Relaxed surfaces of Ga4SnSb2Te (I-4)

Miller indices refer to the conventional cell with roughly a = 6.2 Å, c = 12.3 Å. A slab's termination, or an adsorbate's site, needn't be the most stable one. Unless it was free, the lattice is the bulk crystal's, which may come from another functional.

A (102) slab (20 Ga, 10 Sb, 5 Sn and 5 Te atoms), relaxed in r2SCAN with the first 8 atoms held:
40
Lattice="6.1899 0 0 0 17.434 0 0 0 23.1607" pbc="T T F"
Ga 4.583 6.432 11.53
Ga 4.702 15.181 11.498
Sb 0 4.322 11.567
Te 0 8.68 11.567
Ga 4.62 10.954 11.579
Sn 0 13.039 11.567
Sb 0 17.397 11.567
Ga 4.665 2.153 11.662
Sn 0.361 17.42 6.716
Sb 0.205 8.699 6.919
Sb 0.196 4.351 7.002
Te 0.061 13.009 7.157
Ga 5.176 2.091 7.633
Ga 5.066 6.536 7.703
Ga 5.097 15.437 7.715
Ga 5.025 10.723 7.783
Ga 1.549 8.622 9.242
Ga 1.383 17.359 9.232
Ga 1.494 4.417 9.331
Te 3.077 2.135 9.407
Sn 3.082 6.502 9.372
Sb 3.007 10.855 9.433
Sb 3.065 15.262 9.396
Ga 1.545 13.084 9.453
Sn 3.034 2.124 13.725
Ga 1.584 4.291 13.711
Sb 3.038 6.522 13.728
Te 3.06 15.212 13.717
Ga 1.473 0.029 13.812
Sb 3.105 10.827 13.769
Ga 1.444 12.924 13.772
Ga 1.482 8.701 14.004
Ga 5.017 2.017 15.376
Ga 5.046 6.692 15.435
Ga 5.16 15.214 15.415
Ga 5.137 10.724 15.481
Te 0.077 4.313 15.973
Sb 0.188 13.017 16.132
Sb 0.23 17.375 16.199
Sn 0.319 8.652 16.446

A (100) slab (16 Ga, 8 Sb, 4 Sn and 4 Te atoms), relaxed in r2SCAN:
32
Lattice="6.1899 0 0 0 12.2753 0 0 0 26.7786" pbc="T T F"
Ga 0.591 1.222 8.091
Ga 5.27 11.505 8.219
Sn 3.587 5.576 8.276
Te 0.056 9.138 8.675
Sb 2.896 0.147 8.889
Sb 5.817 3.5 8.954
Ga 4.532 7.37 10.124
Ga 1.774 4.747 10.165
Ga 4.582 1.607 10.435
Ga 1.5 10.686 10.41
Sb 3.138 9.072 11.742
Sb 0.079 6.101 11.787
Sn 6.123 12.257 11.847
Te 3.028 3.093 12.018
Ga 1.661 7.543 13.315
Ga 4.505 10.785 13.291
Ga 1.434 1.406 13.464
Ga 4.78 4.648 13.488
Te 0.066 9.231 14.76
Sn 3.162 6.119 14.932
Sb 6.147 2.935 15.037
Sb 3.016 12.239 14.992
Ga 4.703 7.745 16.344
Ga 1.595 4.548 16.369
Ga 1.321 10.884 16.614
Ga 4.753 1.232 16.654
Sb 3.468 9.637 17.825
Sb 0.198 6.285 17.89
Te 3.039 3.001 18.103
Sn 5.698 11.714 18.503
Ga 4.015 5.367 18.56
Ga 2.504 7.359 18.688

A (102) slab (40 Ga, 20 Sb, 10 Sn and 10 Te atoms), relaxed in r2SCAN with the first 32 atoms held:
80
Lattice="12.3799 0 0 0 17.434 0 0 0 25.1758" pbc="T T F"
Ga 1.607 17.305 11.334
Ga 7.797 17.305 11.334
Sb 3.095 2.087 11.403
Sb 9.285 2.087 11.403
Sb 3.095 6.445 11.403
Sb 9.285 6.445 11.403
Ga 1.488 8.556 11.366
Ga 7.678 8.556 11.366
Te 3.095 10.804 11.403
Te 9.285 10.804 11.403
Ga 1.525 13.078 11.415
Ga 7.715 13.078 11.415
Sn 3.095 15.162 11.403
Sn 9.285 15.162 11.403
Ga 1.57 4.277 11.498
Ga 7.76 4.277 11.498
Ga 4.702 6.39 13.513
Ga 10.892 6.39 13.513
Ga 4.583 15.075 13.545
Ga 10.773 15.075 13.545
Ga 4.62 2.163 13.594
Ga 10.81 2.163 13.594
Sn 0 4.248 13.583
Sn 6.19 4.248 13.583
Sb 0 8.606 13.583
Sb 6.19 8.606 13.583
Sb 0 12.965 13.583
Sb 6.19 12.965 13.583
Te 0 17.323 13.583
Te 6.19 17.323 13.583
Ga 4.665 10.796 13.678
Ga 10.855 10.796 13.678
Ga 8.611 10.764 8.37
Sn 0.423 8.63 8.812
Sn 6.527 8.683 8.891
Sb 6.526 17.339 8.935
Sb 0.291 17.318 8.979
Te 6.333 4.193 9.107
Sb 6.423 12.914 9.055
Sb 0.222 13.012 9.05
Te 0.115 4.231 9.169
Ga 11.218 10.761 9.359
Ga 5.095 1.909 9.747
Ga 5.16 6.54 9.718
Ga 11.317 6.648 9.728
Ga 5.127 10.735 9.692
Ga 5.116 15.235 9.711
Ga 11.28 15.189 9.733
Ga 11.313 1.934 9.774
Ga 7.735 4.285 15.701
Te 3.113 6.442 15.677
Sn 3.013 10.743 15.735
Ga 1.566 12.918 15.748
Ga 7.834 12.907 15.721
Sb 3.03 15.161 15.745
Sb 3.087 2.088 15.776
Sb 9.328 2.118 15.795
Ga 1.438 4.225 15.809
Te 9.386 6.42 15.783
Ga 7.739 8.537 15.76
Sn 9.247 10.687 15.752
Sb 9.269 15.165 15.76
Ga 1.454 8.628 15.861
Ga 1.504 17.367 16.008
Ga 7.747 17.374 16.04
Ga 5.049 10.638 17.335
Ga 5.173 1.98 17.43
Ga 5.218 6.437 17.396
Ga 11.283 10.294 17.387
Ga 5.083 15.334 17.411
Ga 11.428 2.346 17.485
Ga 11.303 15.311 17.477
Te 0.055 12.837 17.967
Te 6.279 12.951 17.951
Sb 6.441 4.244 18.069
Sb 0.185 4.75 18.081
Sb 0.276 8.07 18.144
Sb 6.479 8.593 18.158
Sn 0.299 0.031 18.407
Sn 6.5 17.327 18.43

A (110) slab (12 Ga, 6 Sb, 3 Sn and 3 Te atoms), relaxed in r2SCAN with the first 8 atoms held:
24
Lattice="7.5384 0 0 -2.4558 7.1272 0 0 0 25.3063" pbc="T T F"
Ga 0.067 2.608 11.517
Sn 0 0 11.575
Sb 2.541 3.564 11.575
Ga 2.639 6.214 11.633
Ga -1.234 6.327 13.737
Sb 3.769 0 13.763
Ga 3.696 2.669 13.789
Te -1.228 3.564 13.763
Sn 2.742 3.34 6.756
Sb -2.277 7.06 7.039
Ga 0.441 2.468 7.726
Ga 3.037 5.807 7.693
Ga 3.693 2.81 9.225
Te 3.776 0.007 9.443
Sb 6.28 3.576 9.445
Ga -1.295 6.249 9.369
Sn 2.472 3.611 15.922
Ga 2.559 6.207 15.908
Sb 7.482 0.046 15.961
Ga 0.03 2.71 16.049
Ga 4.094 2.601 17.648
Ga -0.976 5.929 17.638
Te 1.381 7.089 18.226
Sb -1.046 3.409 18.421

A (121) slab (16 Ga, 8 Sb, 4 Sn and 4 Te atoms), relaxed in r2SCAN with the first 12 atoms held:
32
Lattice="7.5384 0 0 0.0855 11.5521 0 0 0 24.715" pbc="T T F"
Ga 6.384 1.647 10.461
Te 3.769 0.829 10.824
Ga 4.985 5.779 11.1
Sn 2.541 4.956 11.499
Ga 3.861 9.834 11.895
Sb 1.313 9.083 12.174
Ga 2.474 2.565 12.541
Sb 7.538 1.658 12.849
Ga 1.387 6.603 13.161
Te 6.311 5.785 13.524
Ga 7.526 10.736 13.8
Sn 5.083 9.913 14.2
Sb 2.273 3.318 7.129
Ga 4.268 4.662 8.014
Te 1.12 7.421 8.042
Sn 7.159 0.027 8.41
Ga 3.672 7.05 8.458
Ga 1.93 1.251 8.756
Ga 1.307 4.901 9.112
Sb 6.323 4.138 9.553
Ga 0.155 9.326 9.766
Sb 5.181 8.31 10.174
Ga 6.476 3.308 14.797
Sb 3.709 2.565 14.943
Ga 5.247 7.523 15.307
Ga 3.475 11.543 15.403
Sb 2.76 6.546 15.484
Ga 1.89 4.129 16.178
Te 1.12 10.735 16.323
Ga 0.972 8.056 16.57
Sn 7.087 3.957 17.394
Sb 6.441 6.876 17.586

A (110) slab (24 Ga, 12 Sb, 6 Sn and 6 Te atoms), relaxed in r2SCAN:
48
Lattice="8.7539 0 0 0 12.2753 0 0 0 27.5266" pbc="T T F"
Sn 4.331 12.027 6.711
Sb 0.04 12.103 6.972
Ga 6.509 0.89 7.603
Ga 2.249 1.021 7.622
Sb 6.578 9.132 9.094
Te 2.191 9.236 9.25
Ga 4.467 10.807 9.157
Ga 8.679 10.771 9.322
Sb 2.213 3.07 9.371
Te 6.566 3.138 9.401
Ga 0.071 4.466 9.993
Ga 4.319 4.556 9.964
Sb 4.381 0.032 11.435
Ga 6.514 7.914 11.388
Sn 8.746 0.028 11.475
Ga 2.217 7.885 11.514
Ga 2.167 1.485 11.606
Ga 6.582 1.473 11.72
Sn 4.383 6.443 11.729
Sb 8.734 6.433 11.661
Ga 0.058 10.943 13.717
Ga 4.317 10.949 13.721
Te 2.191 3.206 13.754
Sb 6.564 3.192 13.754
Ga 4.437 4.811 13.806
Ga 8.695 4.805 13.809
Sb 2.189 9.329 13.773
Te 6.563 9.344 13.772
Sn 4.371 0.305 15.797
Ga 2.172 7.61 15.806
Sb 0.02 0.295 15.865
Ga 6.587 7.622 15.921
Ga 6.537 1.747 16.012
Ga 2.24 1.776 16.139
Sn 0.008 6.165 16.052
Sb 4.373 6.169 16.091
Ga 8.683 10.603 17.533
Ga 4.435 10.693 17.563
Te 2.188 9.276 18.125
Ga 0.075 4.634 18.205
Sb 6.54 9.208 18.156
Te 6.563 3.099 18.277
Sb 2.176 2.995 18.432
Ga 4.287 4.669 18.369
Ga 2.245 7.028 19.924
Ga 6.505 7.158 19.905
Sb 8.714 5.965 20.554
Sn 4.423 5.889 20.816
